Relaxed structures from a DFT study of Cl substituting for Ni at the (011) twin boundary in MnP-type NiSi

They can include metastable forms and reference structures, such as a clean host or a free molecule. Learned potentials proposed many of the starting structures, and made any amorphous part.

A bicrystal and its third vector (ClNi79Si80), relaxed in r2SCAN:
160
Lattice="5.111 6.4961 0.0055 -5.111 6.4961 0.0024 0.0086 0.0176 28.9694" pbc="T T T"
Ni 1.276 2.06 0
Ni 1.276 5.955 0.001
Ni -1.279 9.2 0.005
Si -0.402 0.737 0.944
Si 0.399 3.985 0.95
Si -0.402 7.23 0.957
Si 0.4 10.48 0.95
Si -2.845 5.514 1.953
Si 2.263 5.512 1.961
Si -2.265 8.762 1.965
Si 2.846 8.761 1.96
Ni -1.219 4.185 2.678
Ni -3.894 7.434 2.687
Ni 1.219 7.433 2.687
Ni -1.219 10.682 2.691
Ni 1.314 3.637 3.071
Ni -1.317 6.884 3.078
Ni 3.795 6.883 3.068
Ni 1.316 10.134 3.069
Si -0.349 2.317 3.837
Si 0.346 5.565 3.845
Si -0.345 8.814 3.845
Si 0.348 12.062 3.842
Si -2.188 3.972 4.782
Si 2.921 3.967 4.791
Si -2.927 7.217 4.796
Si 2.19 7.218 4.791
Ni 1.236 2.67 5.586
Ni -1.243 5.917 5.58
Ni 3.872 5.917 5.583
Ni 1.243 9.17 5.587
Ni -1.317 2.088 5.924
Ni -3.797 5.336 5.921
Ni 1.318 5.333 5.927
Ni -1.318 8.581 5.926
Si 0.355 0.785 6.712
Si -0.369 4.036 6.706
Si 0.364 7.284 6.7
Si -0.364 10.526 6.708
Si -2.204 5.682 7.664
Si 2.934 5.666 7.668
Si -2.918 8.917 7.666
Si 2.205 8.921 7.668
Ni 1.249 4.37 8.421
Ni -1.234 7.635 8.437
Ni 1.231 10.856 8.44
Ni 3.87 7.608 8.469
Ni -1.324 3.788 8.797
Ni -3.806 7.036 8.793
Ni 1.341 7.039 8.779
Ni -1.308 10.28 8.797
Si -0.332 5.75 9.499
Si 0.356 2.496 9.574
Si 0.37 8.962 9.602
Si -0.36 12.216 9.619
Si -2.951 4.083 10.521
Si 2.191 4.114 10.529
Si -2.214 7.349 10.535
Si 2.887 7.361 10.567
Ni -3.877 6.01 11.321
Ni -1.231 9.28 11.302
Ni -1.264 2.817 11.352
Ni 1.234 6.041 11.365
Ni -1.295 5.455 11.506
Ni 1.322 2.245 11.63
Ni 3.766 5.452 11.719
Ni 1.31 8.723 11.732
Si -0.384 0.93 12.367
Si 0.292 4.15 12.49
Si -0.334 7.358 12.506
Si 0.29 10.637 12.521
Si -2.566 5.171 13.271
Si -2.156 9.122 13.363
Si 2.13 5.748 13.505
Si 3.001 8.923 13.568
Cl -3.382 6.937 14.322
Ni -1.258 10.906 14.397
Ni 1.273 3.807 14.487
Ni 3.82 7.007 14.473
Ni 1.281 7.627 14.533
Ni 1.296 10.19 14.523
Ni -1.23 7.052 14.597
Ni -1.263 4.271 14.888
Si -0.255 2.313 15.51
Si 0.426 5.718 15.528
Si -0.427 8.995 15.484
Si 0.212 12.117 15.622
Si -2.898 4.24 16.532
Si 2.277 4.173 16.487
Si 2.865 7.401 16.481
Si -2.107 7.471 16.723
Ni 1.238 8.78 17.239
Ni 1.262 2.255 17.324
Ni -1.185 5.488 17.3
Ni 3.856 5.475 17.426
Ni -1.297 2.845 17.557
Ni -3.807 6.104 17.619
Ni 1.347 6.066 17.644
Ni -1.281 9.365 17.679
Si -0.367 0.928 18.412
Si 0.385 4.127 18.43
Si -0.291 7.403 18.45
Si 0.404 10.65 18.447
Si 2.222 9.009 19.343
Si -2.189 5.767 19.374
Si -2.899 9.027 19.414
Si 2.911 5.779 19.454
Ni -1.232 3.824 20.155
Ni -3.861 7.074 20.169
Ni 1.247 7.08 20.19
Ni -1.214 10.331 20.18
Ni 1.32 4.405 20.543
Ni -1.297 7.653 20.527
Ni 3.8 7.665 20.527
Ni 1.339 10.891 20.537
Si 0.365 2.46 21.301
Si -0.355 5.706 21.295
Si 0.374 8.958 21.305
Si -0.338 12.214 21.31
Si -2.172 4.064 22.256
Si 2.94 4.071 22.263
Si -2.904 7.316 22.256
Si 2.211 7.313 22.272
Ni -1.222 2.119 23.042
Ni -3.854 5.368 23.038
Ni 1.253 5.365 23.047
Ni -1.225 8.615 23.043
Ni 1.33 2.703 23.379
Ni 3.814 5.95 23.393
Ni -1.302 5.951 23.376
Ni 1.331 9.203 23.383
Si 0.385 0.755 24.18
Si -0.354 4.002 24.175
Si 0.38 7.252 24.177
Si -0.352 10.497 24.183
Si -2.887 5.601 25.122
Si 2.222 5.603 25.129
Si -2.193 8.85 25.128
Si 2.918 8.851 25.129
Ni 1.256 3.673 25.898
Ni -1.225 6.92 25.902
Ni 3.887 6.92 25.899
Ni 1.256 10.169 25.9
Ni -1.321 4.222 26.28
Ni -3.757 7.471 26.286
Ni 1.35 7.472 26.281
Ni -1.321 10.719 26.283
Si -0.275 2.3 27.004
Si 0.308 5.55 27.01
Si -0.277 8.799 27.012
Si 0.307 12.046 27.01
Si -2.941 4.02 28.015
Si 2.173 4.02 28.019
Si -2.139 7.269 28.022
Si 2.971 7.267 28.018
Ni -1.27 2.724 28.964
Ni -1.27 5.326 28.96
Ni 3.841 5.325 28.971
Ni -3.826 5.973 28.964
Ni 1.285 8.573 28.969
